Relaxed structures: amorphous SiO2/HfO2 with an oxide layer of 75% Nb and 25% U

Each slab has the added oxide between SiO2 below and HfO2 above. Learned potentials melted, quenched and relaxed it. DFT then relaxed only its middle, for up to 12 steps.

A slab (Hf24Nb6O117Si24U2), relaxed in r2SCAN:
173
Lattice="10.5 0 0 0 10.5 0 0 0 30" pbc="T T F"
O 0.84 8.941 5.2
O 9.098 7.178 5.442
O 5.346 7.885 5.519
O 3.725 9.862 5.463
O 8.989 4.465 5.705
O 6.382 10.398 5.654
O 1.665 0.791 5.767
O 8.192 1.866 5.86
O 2.261 3.598 5.931
O 4.191 5.452 5.896
O 6.791 5.821 5.92
Si 2.143 9.735 5.904
Si 9.937 8.491 5.979
Si 5.168 9.394 6.087
O 8.937 9.77 6.069
Si 8.383 5.905 6.189
Si 5.375 6.476 6.318
Si 7.77 0.373 6.368
Si 1.586 2.216 6.529
Si 9.028 3.075 6.557
O 0.037 2.566 6.735
Si 2.922 4.879 6.723
O 1.899 6.135 6.962
O 2.336 8.826 7.265
O 10.449 7.977 7.434
Si 1.474 7.513 7.742
O 5.347 9.317 7.716
O 8.534 5.994 7.814
O 2.355 1.893 7.916
O 5.153 6.781 7.915
O 7.542 0.557 7.963
O 8.458 3.424 8.055
O 3.437 4.273 8.154
Si 5.214 8.133 8.83
Si 8.52 4.809 8.925
Si 2.932 2.97 8.969
O 1.611 7.41 9.35
Si 7.669 0.772 9.583
O 3.842 8.566 9.626
O 7.155 5.109 9.727
O 6.432 7.788 9.848
O 4.039 2.132 9.85
O 1.834 3.648 9.932
O 9.825 4.544 9.852
O 1.213 9.968 9.918
O 6.151 0.362 10.034
O 8.984 10.376 9.965
Si 2.26 8.697 10.116
O 0.081 1.87 10.314
O 7.84 2.166 10.517
Si 0.346 3.449 10.511
Si 10.44 0.27 10.62
Si 6.514 6.327 10.572
Si 4.965 1.178 10.809
O 4.988 5.949 11.023
O 4.136 10.485 11.519
O 2.364 8.584 11.731
O 5.664 2.127 11.933
O 7.425 6.389 11.913
Si 7.276 2.345 12.078
O 0.422 3.877 12.072
O 10.372 0.005 12.212
Si 3.678 9.233 12.436
Si 4.476 6.299 12.539
O 7.511 3.844 12.746
O 4.618 7.929 12.737
O 2.994 5.723 12.816
O 7.938 1.159 12.979
Si 7.133 5.381 13.159
Nb 1.552 4.576 13.411
O 5.543 5.546 13.528
O 8.63 8.707 13.818
O 3.404 9.975 13.849
Nb 9.354 0.136 13.875
O 2.23 3.156 14.236
O 7.921 6.075 14.421
O 10.027 1.694 14.616
O 0.416 5.322 14.589
O 0.627 9.763 14.759
Si 8.478 7.558 14.903
O 2.33 7.696 15.173
Nb 2.327 9.756 15.343
O 4.468 2.581 15.546
O 8.707 10.417 15.832
O 7.57 2.365 15.895
O 9.78 7.372 15.905
O 7.455 7.932 16.203
O 2.369 0.872 16.283
Hf 2.571 2.871 16.303
O 2.542 5.058 16.282
Hf 9.466 1.906 16.542
Nb 5.907 2.186 16.601
O 0.546 3.23 16.585
Hf 0.133 5.365 16.648
O 8.78 4.665 16.656
O 5.696 0.338 16.802
U 3.207 6.941 16.788
O 3.734 8.951 16.752
O 5.699 4.402 16.932
O 5.312 6.977 16.978
Hf 7.277 5.857 17.147
Hf 9.258 9.011 17.251
O 10.425 0.306 17.507
Hf 5.832 8.987 17.481
O 1.319 7.032 17.639
O 3.382 3.035 18.247
O 8.626 6.605 18.403
O 7.653 9.439 18.405
O 6.09 2.583 18.501
O 0.701 4.849 18.604
O 8.839 2.322 18.745
Nb 4.916 4.492 18.701
O 3.539 5.831 18.784
O 2.442 9.513 18.913
O 6.521 5.459 19.095
O 10.034 8.933 19.161
Hf 0.807 0.023 19.31
O 5.145 8.805 19.28
O 0.919 2.144 19.516
U 1.446 6.009 19.927
Hf 2.941 2.408 20.241
O 4.551 0.97 20.265
Hf 8.381 5.761 20.305
Hf 6.228 2.172 20.404
Nb 9.672 2.475 20.35
O 4.724 3.637 20.407
Hf 8.443 9.389 20.368
Hf 3.707 9.561 20.38
O 10.235 6.759 20.45
O 9.843 0.457 20.703
O 9.919 4.267 20.667
O 2.319 7.578 20.832
O 2.183 0.53 20.922
O 7.257 0.511 20.869
O 7.436 3.811 20.877
O 2.154 4.125 20.898
O 7.623 7.579 20.88
O 3.465 2.292 22.528
O 8.714 2.303 22.52
O 3.467 5.797 22.526
O 8.717 5.789 22.519
O 3.463 9.294 22.527
O 8.711 9.29 22.519
O 0.939 2.296 22.714
O 6.187 2.296 22.714
O 0.942 5.797 22.719
O 6.19 5.794 22.712
O 0.937 9.296 22.713
O 6.186 9.296 22.715
Hf 2.057 0.545 23.01
Hf 7.303 0.545 23.002
Hf 2.059 4.045 23.01
Hf 7.31 4.045 23.005
Hf 2.058 7.546 23.012
Hf 7.306 7.545 23.002
Hf 4.725 2.293 24.11
Hf 9.972 2.295 24.103
Hf 4.727 5.793 24.108
Hf 9.971 5.793 24.105
Hf 4.721 9.293 24.11
Hf 9.97 9.293 24.103
O 0.62 0.545 24.532
O 3.43 0.544 24.482
O 5.873 0.545 24.534
O 8.68 0.546 24.468
O 0.624 4.043 24.534
O 3.436 4.046 24.48
O 5.877 4.044 24.532
O 8.683 4.047 24.48
O 0.622 7.546 24.535
O 3.433 7.546 24.483
O 5.875 7.543 24.531
O 8.681 7.542 24.471

A slab (Hf24Nb6O117Si24U2), relaxed in r2SCAN:
173
Lattice="10.5 0 0 0 10.5 0 0 0 30" pbc="T T F"
O 9.739 0.756 5.161
O 1.187 9.284 5.291
O 9.006 8.667 5.489
O 8.738 3.546 5.588
O 8.251 6.157 5.573
Si 10.173 9.781 5.747
O 2.245 6.961 5.948
O 3.973 8.956 5.89
O 6.047 0.08 6.006
Si 9.345 2.083 6.072
O 5.645 2.652 6.098
O 3.972 4.904 6.097
O 6.487 8.022 6.159
Si 2.411 8.58 6.163
Si 8.047 7.609 6.286
Si 8.325 4.835 6.51
O 3.032 2.526 6.615
Si 5.438 9.182 6.565
O 0.265 2.458 6.738
Si 4.377 3.445 6.729
Si 6.451 1.424 6.81
O 8.058 1.578 6.932
Si 2.793 5.747 6.876
O 1.712 4.614 7.348
Si 1.647 2.975 7.37
O 6.914 4.845 7.356
O 10.213 9.863 7.368
O 9.506 5.06 7.622
O 2.159 9.079 7.698
O 8.411 7.379 7.895
O 3.34 6.514 8.189
O 5.422 9.258 8.209
O 5.941 1.275 8.342
O 4.755 3.789 8.289
O 0.404 7.352 8.292
Si 0.667 8.96 8.312
Si 9.608 6.411 8.52
Si 6.05 4.673 8.737
O 1.731 2.239 8.799
Si 6.259 10.385 9.132
O 7.874 0.14 9.384
O 5.465 6.045 9.438
Si 3.934 6.562 9.699
O 3.342 0.297 9.779
O 9.344 2.645 9.765
O 0.579 9.467 9.828
O 6.849 3.983 9.947
O 9.465 5.674 9.951
Si 2.481 1.641 10.09
Si 8.534 1.304 10.348
O 3.821 8.084 10.304
Si 9.727 4.13 10.51
O 5.641 10.051 10.573
O 3.104 5.563 10.721
Si 4.062 9.647 10.718
O 3.206 2.918 10.79
O 0.818 4.137 10.757
O 1.343 1.164 11.121
Si 0.462 10.319 11.189
O 7.353 1.869 11.312
Si 2.353 4.23 11.287
O 9.466 0.433 11.361
Si 7.218 3.495 11.459
O 8.713 4.082 11.78
O 8.317 8.574 11.974
O 3.624 9.998 12.238
O 0.91 9.428 12.45
O 6.181 3.858 12.612
O 2.196 4.05 12.91
O 5.815 9.309 13.248
O 5.152 1.434 13.348
U 7.852 9.58 13.392
Si 4.624 10.394 13.477
O 1.444 1.006 13.962
Si 0.785 9.99 13.986
Nb 5.352 3.167 14.221
O 9.69 10.114 14.186
O 8.919 2.196 14.305
Nb 1.875 2.784 14.351
O 7.897 7.779 14.546
O 4.758 5.014 14.578
O 3.994 10.248 14.932
O 7.286 0.023 15.139
O 3.552 2.737 15.067
O 8.703 4.896 15.075
O 1.333 9.117 15.187
O 6.555 2.96 15.507
O 0.672 3.235 15.602
Nb 8.843 6.642 15.698
O 0.125 6.994 15.776
U 8.873 2.903 15.939
O 3.703 7.681 15.96
Nb 4.163 5.927 16.106
Hf 4.223 9.502 16.722
O 2.693 5.092 16.837
O 9.124 8.843 16.794
O 6.13 8.609 16.884
Nb 7.51 9.838 16.904
Nb 0.712 8.557 17.004
O 5.424 5.917 17.429
O 2.288 9.879 17.397
O 5.534 0.479 17.45
O 8.585 0.979 17.491
O 9.027 3.744 17.543
O 8.327 6.419 17.468
O 1.345 7.224 18.045
O 0.177 9.664 18.645
Hf 2.198 5.179 18.778
O 4.095 4.177 19.029
O 4.077 9.273 19.025
O 7.355 9.859 19.111
O 1.908 3.156 19.225
Hf 8.945 5.623 19.164
O 7.18 4.658 19.305
O 0.275 4.96 19.332
Hf 5.414 0.359 19.424
Hf 9.286 0.42 19.439
Hf 5.404 5.622 19.43
Hf 2.006 10.415 19.405
O 3.43 6.523 19.809
O 3.54 1.196 19.871
O 8.873 2.269 20.082
O 0.618 1.196 20.17
O 8.721 7.233 20.168
O 5.865 2.062 20.322
O 5.842 7.274 20.477
Hf 3.733 3.067 20.61
Hf 0.367 3.24 20.589
Hf 7.334 3.324 20.802
Hf 3.972 8.218 20.75
Hf 7.465 8.551 20.764
O 2.295 9.382 21.052
O 5.473 4.443 21.217
O 9.085 4.486 21.188
O 5.572 9.695 21.179
O 8.904 9.937 21.176
O 2.137 4.254 21.282
O 0.331 3.204 22.847
O 3.856 3.205 22.85
O 0.346 8.455 22.846
O 3.866 8.457 22.843
O 7.356 8.454 22.848
O 7.344 3.203 22.853
O 0.347 0.483 23.039
O 3.852 0.484 23.037
O 7.35 0.484 23.045
O 0.349 5.73 23.046
O 3.854 5.732 23.046
O 7.35 5.733 23.052
Hf 2.099 4.624 23.33
Hf 5.602 4.619 23.339
Hf 9.096 4.618 23.336
Hf 2.1 9.873 23.323
Hf 5.603 9.869 23.327
Hf 9.098 9.869 23.329
Hf 0.343 1.956 24.43
Hf 3.848 1.955 24.431
Hf 7.346 1.956 24.438
Hf 0.352 7.208 24.432
Hf 3.857 7.21 24.431
Hf 7.355 7.209 24.438
O 2.097 0.815 24.849
O 2.091 3.254 24.797
O 5.596 3.252 24.816
O 9.09 3.253 24.814
O 2.107 8.508 24.795
O 5.607 8.506 24.806
O 9.103 8.505 24.808
O 5.594 0.809 24.854
O 9.099 0.81 24.856
O 2.103 6.068 24.855
O 5.601 6.064 24.863
O 9.105 6.062 24.86

A slab (Hf24Nb6O117Si24U2), relaxed in r2SCAN:
173
Lattice="10.5 0 0 0 10.5 0 0 0 30" pbc="T T F"
O 8.508 2.124 5.342
O 0.157 7.94 5.309
O 2.84 7.321 5.392
O 8 7.351 5.353
O 0.565 1.267 5.496
O 2.162 9.77 5.506
O 5.884 2.443 5.581
O 5.411 6.386 5.557
O 3.276 1.653 5.713
O 7.429 4.682 5.71
O 9.048 9.944 5.707
Si 1.643 8.293 5.889
Si 9.534 1 5.975
Si 7.337 3.072 6.015
Si 6.974 6.236 6.028
Si 9.2 8.319 5.959
Si 1.981 0.748 6.122
Si 3.934 6.487 6.251
Si 4.66 1.943 6.531
O 3.195 5.057 6.476
O 4.979 0.571 7.347
O 1.437 8.235 7.486
O 9.583 1.3 7.578
O 7.467 2.858 7.623
O 4.41 3.12 7.62
O 7.012 6.582 7.63
O 9.196 7.953 7.561
O 4.149 7.168 7.693
O 1.915 0.639 7.767
Si 3.121 4.091 7.764
O 1.792 3.168 7.896
O 7.395 0.229 8.193
Si 8.22 1.629 8.381
Si 5.835 0.018 8.6
Si 8.152 7.243 8.59
O 5.542 8.956 8.848
Si 1.863 1.843 8.859
O 2.827 5.018 9.081
O 8.904 5.886 9.118
Si 4.469 7.792 9.128
Si 1.59 8.348 9.067
O 1.04 6.92 9.558
O 3.109 8.53 9.602
O 3.201 1.924 9.781
O 0.715 9.464 9.832
O 0.65 1.843 9.908
O 8.485 2.011 9.886
O 7.784 8.077 9.918
O 5.74 0.76 10.058
Si 1.699 5.587 10.125
O 4.896 6.642 10.22
O 0.369 4.737 10.522
Si 9.37 5.418 10.578
O 4.359 3.999 11.007
Si 3.52 2.619 11.228
O 8.329 4.331 11.168
Si 8.401 2.73 11.318
Si 4.229 5.594 11.297
O 2.629 5.893 11.415
Si 0.398 9.535 11.424
Si 0.727 1.93 11.533
O 9.33 6.715 11.549
Si 8.378 8.048 11.454
O 9.306 9.377 11.634
Si 5.9 1.058 11.66
O 2.053 2.8 11.939
O 7.056 2.168 11.989
O 0.934 0.413 12.06
O 4.457 1.656 12.106
O 9.797 2.425 12.103
O 1.139 8.337 12.226
O 7.311 8.012 12.623
O 6.244 10.293 12.573
O 4.883 5.816 12.768
Nb 1.088 7.612 13.973
O 4.499 8.511 13.968
Nb 6.423 9.099 14.081
O 2.531 6.446 14.201
Nb 4.459 6.704 14.372
O 9.959 6.979 14.501
O 6.349 7.128 14.815
O 1.594 8.992 15.013
O 8.156 8.916 15.202
O 5.907 10.447 15.274
Hf 8.203 6.656 15.643
O 4.295 5.84 16.086
O 6.958 5.053 16.178
O 5.18 3.041 16.27
O 9.374 5.056 16.311
O 7.751 2.245 16.515
O 0.682 0.397 16.64
Hf 5.81 1.2 16.847
U 2.191 9.872 16.992
O 3.716 0.94 17.122
O 3.563 8.632 17.096
Nb 8.297 3.836 17.239
Nb 5.313 4.65 17.151
O 0.014 8.364 17.208
U 8.996 9.579 17.167
O 7.743 7.529 17.346
O 7.314 10.284 17.456
O 6.874 4.154 18.499
O 9.508 0.513 18.728
O 4.43 3.857 18.684
O 5.499 6.271 18.651
O 9.407 3.413 18.798
O 5.526 1.166 18.894
O 1.921 0.74 18.96
O 2.045 6.206 18.98
O 1.946 8.689 18.989
O 1.902 3.245 19.116
O 8.97 6.152 19.136
Hf 3.627 1.955 19.183
O 8.906 8.611 19.174
O 5.6 8.653 19.183
Hf 3.777 7.376 19.306
Hf 0.296 2.011 19.447
Hf 0.258 7.222 19.385
Nb 7.199 7.333 19.35
Hf 5.572 4.504 20.4
Hf 8.948 4.595 20.535
Hf 2.133 4.73 20.489
Hf 5.677 10.189 20.523
O 3.905 5.827 20.649
Hf 2.013 9.925 20.615
Hf 9.008 10.06 20.622
O 3.774 0.55 20.674
O 0.32 5.738 20.747
O 7.086 5.96 20.663
O 7.386 0.601 20.756
O 0.291 0.611 20.94
O 3.838 3.232 20.971
O 0.119 3.256 21.026
O 7.275 3.45 21.021
O 0.302 8.5 20.967
O 3.628 8.494 20.968
O 7.304 8.532 20.974
O 9.021 4.436 22.649
O 5.52 9.691 22.65
O 2.022 4.436 22.654
O 5.519 4.442 22.652
O 2.023 9.684 22.653
O 9.017 9.687 22.65
O 2.02 1.907 22.846
O 5.519 1.914 22.844
O 9.021 1.91 22.846
O 2.02 7.157 22.847
O 9.02 7.159 22.841
O 5.52 7.164 22.85
Hf 0.271 3.024 23.135
Hf 3.769 3.027 23.135
Hf 7.27 3.028 23.133
Hf 0.271 8.273 23.132
Hf 3.768 8.276 23.137
Hf 7.271 8.278 23.133
Hf 2.019 0.437 24.237
Hf 5.519 0.441 24.234
Hf 9.018 0.439 24.235
Hf 2.019 5.687 24.239
Hf 5.519 5.691 24.238
Hf 9.019 5.69 24.233
O 0.27 4.394 24.607
O 3.771 4.395 24.61
O 7.27 4.396 24.607
O 0.268 9.643 24.604
O 3.771 9.645 24.61
O 7.27 9.646 24.608
O 0.27 1.585 24.665
O 3.769 1.587 24.661
O 7.269 1.588 24.659
O 0.267 6.836 24.661
O 3.768 6.837 24.665
O 7.273 6.838 24.66

A slab (Hf24Nb6O117Si24U2), relaxed in r2SCAN:
173
Lattice="10.5 0 0 0 10.5 0 0 0 30" pbc="T T F"
O 2.934 7.616 5.066
O 2.021 5.082 5.22
O 2.283 10.496 5.434
O 10.009 3.853 5.585
O 4.697 5.555 5.624
O 1.854 2.555 5.84
O 7.084 4.106 5.841
Si 3.159 6.142 5.75
Si 2.674 8.983 5.948
Si 1.091 3.98 6.018
O 6.705 0.15 6.199
Si 2.622 1.268 6.418
O 4.266 1.364 6.406
Si 8.585 3.684 6.432
O 9.384 10.019 6.395
Si 6.032 5.204 6.514
O 4.204 9.258 6.526
Si 5.177 0.056 6.805
O 8.49 2.088 6.775
O 6.965 6.523 6.768
O 1.292 8.655 6.78
Si 8.154 0.487 6.926
O 9.471 7.399 6.998
Si 10.236 8.835 7.191
O 2.877 6.383 7.337
O 1.141 4.42 7.585
O 8.774 4.814 7.612
Si 8.352 6.4 7.63
O 2.164 1.002 7.978
O 5.543 4.683 7.988
Si 2.068 5.465 8.401
O 5.476 10.496 8.368
O 8.065 0.122 8.504
O 10.206 9.215 8.772
O 7.982 6.95 9.076
O 3.225 4.703 9.268
O 1.036 6.303 9.32
Si 4.816 5.058 9.445
Si 2.362 1.081 9.603
Si 9.123 10.086 9.562
O 4.839 6.648 9.805
Si 5.174 0.113 9.934
O 3.921 1.137 10.06
O 1.634 2.43 10.163
O 1.835 10.176 10.249
O 9.723 0.888 10.277
O 4.874 9.137 10.5
Si 8.234 7.467 10.569
O 8.579 9.047 10.66
O 6.418 0.699 10.79
O 5.433 4.321 10.765
Si 0.528 6.341 10.866
Si 5.254 7.656 11.007
O 9.418 6.493 11.116
O 6.819 7.419 11.308
O 1.007 4.868 11.444
O 1.095 7.777 11.391
Si 1.281 3.244 11.542
Si 1.491 9.344 11.605
Si 9.951 1.012 11.874
O 10.443 2.519 12.146
Si 6.926 1.154 12.254
O 6.793 2.73 12.343
Si 5.958 4.12 12.329
O 4.548 7.418 12.441
O 0.364 10.264 12.353
O 8.506 0.773 12.562
O 2.435 2.918 12.596
O 2.739 9.27 12.597
O 7.036 5.278 12.736
O 4.782 3.942 13.431
O 6.359 0.253 13.468
Si 3.474 8.101 13.455
O 8.266 8.218 13.553
O 10.229 6.099 13.894
O 2.512 6.822 13.861
Nb 7.951 6.343 14.082
Hf 3.345 2.886 14.302
Nb 7.868 9.861 14.424
O 8.445 4.443 14.764
O 3.924 8.878 14.786
Nb 1.199 5.9 14.875
O 6.332 6.604 14.904
O 2.296 1.059 14.977
O 9.317 0.205 15.224
O 2.092 4.125 15.302
O 4.669 1.633 15.363
O 6.793 9.312 15.758
O 8.544 6.971 15.888
U 3.623 0.116 16.132
O 1.246 7.269 16.175
O 7.359 2.464 16.41
Nb 8.765 3.86 16.417
O 10.45 5.14 16.493
O 10.222 2.47 16.565
Hf 0.21 0.359 16.834
O 4.618 6.644 16.808
O 1.946 9.647 16.884
U 6.372 7.36 16.965
O 9.892 9.154 17.226
O 4.385 9.136 17.343
Hf 1.206 3.707 17.426
Hf 9.897 7.262 17.386
O 2.321 1.894 17.468
O 7.771 5.076 17.459
Hf 2.806 7.659 17.587
O 2.457 5.396 17.786
Nb 6.709 1.786 18.005
O 7.637 8.158 17.968
O 4.819 1.488 18.176
O 7.849 0.396 18.347
O 9.988 3.892 18.789
O 1.132 7.54 18.801
O 0.077 0.573 18.906
O 7.255 3.072 19.111
O 9.311 6.607 19.225
Nb 3.276 1.878 19.341
O 6.405 6.38 19.345
O 3.765 7.124 19.339
O 2.909 0.042 19.39
O 1.95 3.417 19.35
Hf 7.944 5.041 19.565
Hf 3.163 5.205 19.66
O 4.411 3.679 19.86
Hf 8.783 0.203 20.115
O 5.594 9.289 20.334
Hf 1.226 10.143 20.403
O 9.942 9.012 20.498
Hf 0.155 3.407 20.637
Hf 0.229 7.063 20.628
Hf 5.288 7.435 20.669
O 1.616 1.663 20.913
O 1.571 5.345 20.864
O 7.122 0.699 21.026
O 4.19 1.626 21.139
O 9.413 1.88 21.059
O 2.05 8.4 21.069
O 9.409 5.072 21.18
O 6.903 4.506 21.256
O 4.164 5.717 21.735
Hf 5.289 0.058 21.889
Hf 5.188 3.617 21.903
O 6.686 7.03 22.235
O 4.648 8.432 22.547
O 1.121 10.24 22.546
O 0.756 3.596 22.671
O 0.975 6.856 22.686
O 9.132 10.215 22.669
Hf 2.333 1.604 22.808
O 6.043 2.164 22.855
Hf 7.971 5.284 22.925
O 9.018 7.074 22.923
Hf 7.938 1.461 22.96
O 3.381 3.422 22.96
Hf 2.275 5.217 22.985
Hf 2.564 8.64 22.994
O 3.559 0.064 23.232
O 8.627 3.38 23.165
Hf 7.634 8.583 23.331
O 6.631 10.377 23.328
O 6.062 4.796 23.705
Hf 5.189 6.66 23.784
O 3.194 6.807 24.046
Hf 10.44 10.313 24.258
Hf 10.264 3.428 24.365
Hf 10.378 6.966 24.384
O 1.152 1.645 24.471
O 1.233 8.692 24.624
O 9.148 1.463 24.652
O 1.144 5.071 24.694
O 9.168 5.254 24.706
O 6.464 7.787 24.736
O 9.206 8.724 24.809

A slab (Hf24Nb6O117Si24U2), relaxed in r2SCAN:
173
Lattice="10.5 0 0 0 10.5 0 0 0 30" pbc="T T F"
O 0.076 7.246 5.155
O 2.615 6.814 5.331
O 3.907 4.44 5.736
O 7.717 6.801 5.685
O 5.443 2.107 5.822
O 1.752 9.341 5.797
O 6.523 4.466 5.873
Si 1.427 7.761 5.907
O 3.986 0.092 5.982
O 5.176 6.732 5.974
Si 9.23 7.217 6.085
Si 3.738 6.014 6.164
O 6.92 10.473 6.168
Si 5.208 3.607 6.299
O 9.103 8.836 6.27
Si 6.545 5.991 6.441
Si 5.449 0.635 6.501
Si 2.524 10.424 6.729
Si 8.323 10.082 6.938
O 1.488 1.186 6.955
O 9.348 0.839 7.14
O 9.539 5.99 7.129
O 10.342 3.313 7.169
O 1.266 7.563 7.524
Si 0.108 1.765 7.649
O 3.376 6.123 7.749
O 5.057 3.62 7.915
Si 10.142 4.735 7.949
O 5.37 0.556 8.121
O 6.45 5.825 8.091
O 2.964 9.984 8.248
O 7.96 9.428 8.365
Si 2.001 6.512 8.52
O 1.083 5.178 8.56
Si 5.653 4.68 8.979
Si 4.172 0.146 9.126
O 9.144 4.514 9.184
O 0.163 1.627 9.261
O 4.728 9.215 9.674
Si 8.398 9.051 9.867
O 6.7 3.996 9.976
O 4.534 5.27 10.011
O 2.497 6.943 10.005
O 9.606 7.972 10.192
O 4.01 1.135 10.387
Si 8.244 3.973 10.391
O 8.937 10.436 10.473
Si 9.717 1.328 10.564
O 7.111 8.362 10.561
O 8.563 2.434 10.666
Si 3.746 6.357 10.91
Si 5.599 8.754 10.925
O 4.798 7.459 11.485
O 8.536 4.838 11.74
Si 10.208 8.047 11.713
O 0.98 9.048 11.706
Si 4.441 0.63 11.896
O 0.082 1.396 11.909
O 5.693 10.084 11.865
O 3.065 5.771 12.288
O 0.136 6.634 12.432
O 3.254 10.186 12.432
O 9.04 8.752 12.627
O 2.296 2.417 12.685
O 4.887 1.889 12.789
Si 1.921 9.485 12.951
U 9.343 5.12 13.636
U 0.867 2.107 13.708
O 9.327 2.993 13.656
O 2.235 8.088 13.739
O 0.968 4.465 13.764
Nb 2.035 6.183 13.835
O 8.039 6.69 13.833
O 1.219 0.055 13.936
Si 8.259 8.288 13.953
O 6.817 8.957 14.264
Si 5.107 2.142 14.371
O 6.536 2.768 14.71
O 3.812 2.952 14.975
O 4.972 0.637 15.074
O 0.399 6.528 15.091
O 9.187 8.654 15.22
O 3.095 6.034 15.344
O 8.694 4.655 15.398
O 10.27 1.699 15.583
Hf 8.344 2.573 15.616
Nb 6.283 10 15.763
O 7.642 0.624 16.112
Nb 0.093 7.949 16.308
O 0.928 9.562 16.387
Si 3.441 2.77 16.564
O 2.368 1.583 16.724
O 2.592 4.075 17.146
O 5.162 5.477 17.149
O 5.691 9.063 17.221
Hf 0.59 0.825 17.289
O 4.857 2.685 17.336
Nb 3.487 5.878 17.306
O 8.564 2.886 17.518
O 1.819 7.417 17.589
O 9.414 7.653 17.702
O 9.703 10.339 18.636
O 0.45 2.272 18.819
O 3.966 7.279 18.802
O 1.627 10.401 18.882
Hf 5.489 3.594 19.003
O 7.326 4.655 19.131
O 7.278 7.439 19.071
O 0.289 4.833 19.236
O 3.628 4.838 19.152
Nb 2.203 8.518 19.169
O 7.303 9.883 19.249
Hf 9.127 3.519 19.304
Nb 8.892 8.621 19.313
Hf 5.634 8.706 19.308
O 3.84 9.669 19.315
Hf 2.03 3.426 19.599
O 3.871 2.401 19.748
O 0.338 8.164 19.7
O 6.555 2.174 19.78
Hf 0.281 0.607 20.451
O 9.122 1.942 20.595
Hf 7.282 6.018 20.614
Hf 3.54 0.658 20.697
Hf 7.419 0.743 20.715
Hf 3.926 6.107 20.717
Hf 0.287 6.222 20.711
O 2.221 7.217 20.682
O 8.968 7.236 20.808
O 1.8 1.92 20.935
O 5.542 7.312 20.875
O 5.495 4.691 21.032
O 9.021 4.753 21.118
O 9.1 9.886 21.109
O 5.511 10.212 21.086
O 2.019 4.722 21.162
O 1.982 9.864 21.184
O 0.272 0.615 22.792
O 3.763 0.615 22.791
O 7.269 0.61 22.789
O 0.275 5.862 22.773
O 3.758 5.863 22.774
O 7.268 5.856 22.77
O 0.27 3.333 22.984
O 3.77 3.333 22.985
O 7.27 3.328 22.975
O 0.273 8.587 22.974
O 3.768 8.587 22.974
O 7.27 8.583 22.968
Hf 2.02 4.45 23.263
Hf 5.521 4.444 23.258
Hf 9.02 4.444 23.258
Hf 2.02 9.706 23.272
Hf 5.521 9.7 23.267
Hf 9.022 9.7 23.267
Hf 0.27 1.863 24.379
Hf 3.77 1.864 24.378
Hf 7.27 1.861 24.375
Hf 0.272 7.11 24.359
Hf 3.768 7.112 24.36
Hf 7.27 7.109 24.354
O 5.52 0.565 24.744
O 9.02 0.563 24.747
O 2.019 5.817 24.738
O 5.518 5.816 24.725
O 9.021 5.813 24.726
O 2.019 0.568 24.754
O 2.02 3.012 24.797
O 5.523 3.01 24.797
O 9.017 3.008 24.796
O 2.02 8.26 24.791
O 5.522 8.256 24.786
O 9.019 8.253 24.784
